Relaxed surfaces of YRu2Si2 (I4/mmm)

Miller indices refer to the conventional cell with roughly a = 4.2 Å, c = 9.5 Å. A slab's termination, or an adsorbate's site, needn't be the most stable one. Unless it was free, the lattice is the bulk crystal's, which may come from another functional.

A (103) slab (12 Ru, 12 Si and 6 Y atoms), relaxed in r2SCAN:
30
Lattice="4.1663 0 0 -2.0831 7.8599 0 0 0 29.1973" pbc="T T F"
Ru 2.082 1.48 7.745
Si -0.001 7.026 8.047
Si -0.001 2.177 8.536
Y 2.082 4.489 8.521
Ru 2.083 7.665 8.899
Ru 0 5.978 10.143
Si -0.001 3.641 10.587
Y 2.083 1.232 10.708
Si 2.083 6.686 11.052
Ru 2.083 4.347 11.457
Ru 0 2.679 12.724
Si 0 0.34 13.077
Y 0 5.799 13.325
Si 2.083 3.35 13.607
Ru 2.083 1.024 13.962
Ru 2.083 7.227 15.235
Si 2.083 4.901 15.59
Y 0 2.453 15.872
Si 2.083 0.051 16.121
Ru 0 5.572 16.474
Ru 2.084 3.905 17.741
Si 2.084 1.565 18.145
Y 2.084 7.019 18.489
Si 0.001 4.61 18.61
Ru 0 2.274 19.054
Ru 2.084 0.586 20.299
Y 2.084 3.763 20.676
Si 0.001 6.075 20.661
Si 0.001 1.225 21.15
Ru 2.084 6.772 21.453

A (112) slab (12 Ru, 12 Si and 6 Y atoms), relaxed in r2SCAN:
30
Lattice="5.6038 0 0 0 5.892 0 0 0 29.1629" pbc="T T F"
Si 2.92 0 7.753
Ru 1.29 1.531 8.385
Y 3.976 2.946 8.425
Ru 1.29 4.361 8.385
Si 5.15 0 8.924
Si 1.429 2.946 10.23
Y 2.452 0 10.784
Ru 5.284 1.46 10.803
Ru 5.284 4.432 10.803
Si 3.582 2.946 11.522
Si 5.485 0 12.655
Ru 3.766 1.467 13.339
Y 0.946 2.946 13.314
Ru 3.766 4.425 13.339
Si 2.034 0 13.989
Si 3.936 2.946 15.174
Y 5.024 0 15.849
Ru 2.204 1.479 15.824
Ru 2.204 4.413 15.824
Si 0.485 2.946 16.508
Si 2.388 0 17.641
Ru 0.686 1.486 18.359
Y 3.518 2.946 18.379
Ru 0.686 4.406 18.359
Si 4.541 0 18.933
Si 0.82 2.946 20.238
Y 1.994 0 20.738
Ru 4.68 1.415 20.778
Ru 4.68 4.477 20.778
Si 3.05 2.946 21.41

A (100) slab (12 Ru, 12 Si and 6 Y atoms), relaxed in r2SCAN:
30
Lattice="4.1663 0 0 0 9.5338 0 0 0 25.7157" pbc="T T F"
Si 0 3.47 7.65
Si 0 6.063 7.65
Ru 2.083 2.346 7.7
Ru 2.083 7.188 7.7
Y 0 0 7.805
Ru 0 2.376 9.743
Y 2.083 4.767 9.673
Ru 0 7.158 9.743
Si 2.083 1.259 9.764
Si 2.083 8.275 9.764
Y 0 0 11.834
Ru 2.083 2.388 11.821
Si 0 3.512 11.814
Si 0 6.022 11.814
Ru 2.083 7.146 11.821
Si 2.083 1.255 13.901
Ru 0 2.379 13.894
Y 2.083 4.767 13.881
Ru 0 7.154 13.894
Si 2.083 8.279 13.901
Y 0 0 16.042
Ru 2.083 2.391 15.972
Si 0 3.508 15.952
Si 0 6.026 15.952
Ru 2.083 7.143 15.972
Y 2.083 4.767 17.911
Ru 0 2.421 18.015
Ru 0 7.113 18.015
Si 2.083 1.297 18.066
Si 2.083 8.237 18.066

A (213) slab (14 Ru, 14 Si and 7 Y atoms), relaxed in r2SCAN:
35
Lattice="5.6038 0 0 1.5488 9.1864 0 0 0 25.7477" pbc="T T F"
Ru 1.115 0.975 7.73
Si 6.853 8.348 7.93
Y 4.098 2.117 8.24
Si 2.939 5.062 8.328
Ru 1.278 3.502 8.553
Ru 1.271 6.415 9.189
Si 5.115 4.819 9.43
Y 4.009 7.835 9.593
Si 1.435 1.64 9.931
Ru 5.296 0.046 10.08
Ru 5.286 2.915 10.882
Si 3.583 1.288 11.15
Y 2.474 4.299 11.295
Si 1.415 7.286 11.402
Ru 5.283 5.719 11.632
Ru 5.294 8.529 12.448
Si 3.565 6.931 12.695
Y 0.957 0.783 12.874
Si 5.503 3.822 13.052
Ru 3.774 2.225 13.299
Ru 3.784 5.034 14.116
Si 2.048 3.467 14.346
Y 6.594 6.455 14.452
Si 3.936 0.278 14.597
Ru 3.781 7.839 14.865
Ru 2.223 1.521 15.667
Si 2.029 9.113 15.817
Y 5.058 2.918 16.155
Si 3.952 5.934 16.318
Ru 2.193 4.339 16.559
Ru 2.186 7.251 17.195
Si 6.129 5.691 17.419
Y 4.97 8.636 17.508
Si 2.215 2.405 17.817
Ru 0.8 0.592 18.018

A (211) slab (24 Ru, 24 Si and 12 Y atoms), relaxed in r2SCAN:
60
Lattice="8.1313 0 0 -1.3197 11.1296 0 0 0 26.2717" pbc="T T F"
Y 6.792 11.037 8.019
Ru 5.22 1.056 8.263
Ru 4.46 6.694 8.256
Si 1.307 2.69 8.437
Si 0.538 8.259 8.435
Si 2.916 0.853 8.817
Si 2.195 6.463 8.843
Ru 6.454 8.327 9.05
Ru 7.215 2.633 9.066
Y 4.214 3.647 9.506
Y 3.591 9.23 9.464
Ru 1.292 4.523 9.855
Ru 0.627 10.099 9.887
Si 5.645 6.409 10.194
Si 6.33 0.836 10.256
Si 7.148 4.463 10.576
Si 6.479 10.007 10.697
Ru 4.051 0.776 10.869
Ru 3.388 6.353 10.861
Y 1.035 1.696 11.358
Y 0.359 7.256 11.352
Ru 6.188 2.624 11.77
Ru 5.53 8.158 11.783
Si 2.433 4.494 11.944
Si 1.803 10.058 11.987
Si 3.93 2.497 12.477
Si 3.269 8.077 12.463
Ru 0.19 4.425 12.645
Ru -0.44 9.969 12.689
Y 5.33 5.3 13.118
Y 4.683 10.889 13.154
Ru 3.012 0.634 13.627
Ru 2.322 6.219 13.583
Si 7.403 2.562 13.795
Si 6.744 8.111 13.809
Si 0.769 0.565 14.328
Si 0.079 6.13 14.285
Ru 5.146 2.435 14.502
Ru 4.484 8.03 14.489
Y 2.167 3.362 14.913
Y 1.523 8.932 14.92
Ru 7.282 4.282 15.403
Ru 6.626 9.835 15.411
Si 3.534 6.181 15.575
Si 4.186 0.596 15.696
Si 5.003 4.222 16.016
Si 4.369 9.779 16.078
Ru 1.91 0.535 16.417
Ru 1.255 6.089 16.385
Y 7.119 1.411 16.766
Y 6.423 6.958 16.808
Ru 4.118 2.426 17.206
Ru 3.56 7.861 17.222
Si -0.313 9.725 17.429
Si 0.286 4.206 17.455
Si 1.895 2.368 17.835
Si 1.344 7.929 17.836
Ru 6.113 4.003 18.009
Ru 5.554 9.494 18.016
Y 3.222 5.151 18.253

A (215) slab (16 Ru, 16 Si and 8 Y atoms), relaxed in r2SCAN:
40
Lattice="8.1313 0 0 -2.7946 7.636 0 0 0 25.2947" pbc="T T F"
Ru 3.083 0.17 7.779
Si 5.249 0.894 7.878
Si 1.907 2.137 8.208
Y 2.175 5.445 8.201
Ru 4.116 2.894 8.422
Ru 5.133 5.431 9.039
Si -0.753 6.172 9.073
Y 7.027 2.982 9.4
Si 3.991 7.473 9.522
Ru 0.885 0.549 9.607
Ru 1.902 3.221 10.286
Si 4.182 3.89 10.506
Y 3.823 0.734 10.571
Si 0.712 5.17 10.884
Ru 2.991 5.875 10.978
Ru 6.865 0.89 11.649
Si 0.991 1.572 11.74
Y -2.127 6.063 11.919
Si 5.67 2.846 12.213
Ru -0.207 3.538 12.319
Ru 0.867 6.23 12.975
Si 3.121 6.922 13.081
Y 2.787 3.705 13.376
Si 2.463 0.56 13.554
Ru 4.721 1.242 13.646
Ru 5.801 3.893 14.316
Si -0.052 4.598 14.41
Y -0.369 1.398 14.724
Si 4.61 5.878 14.789
Ru -1.242 6.547 15.008
Ru 2.57 1.583 15.688
Si 4.8 2.295 15.773
Y 1.764 6.786 15.894
Si 1.413 3.596 16.221
Ru 3.658 4.337 16.256
Ru 4.675 6.874 16.873
Y -1.515 4.323 17.093
Si -1.247 7.631 17.086
Si 6.337 1.238 17.417
Ru 0.372 1.962 17.516
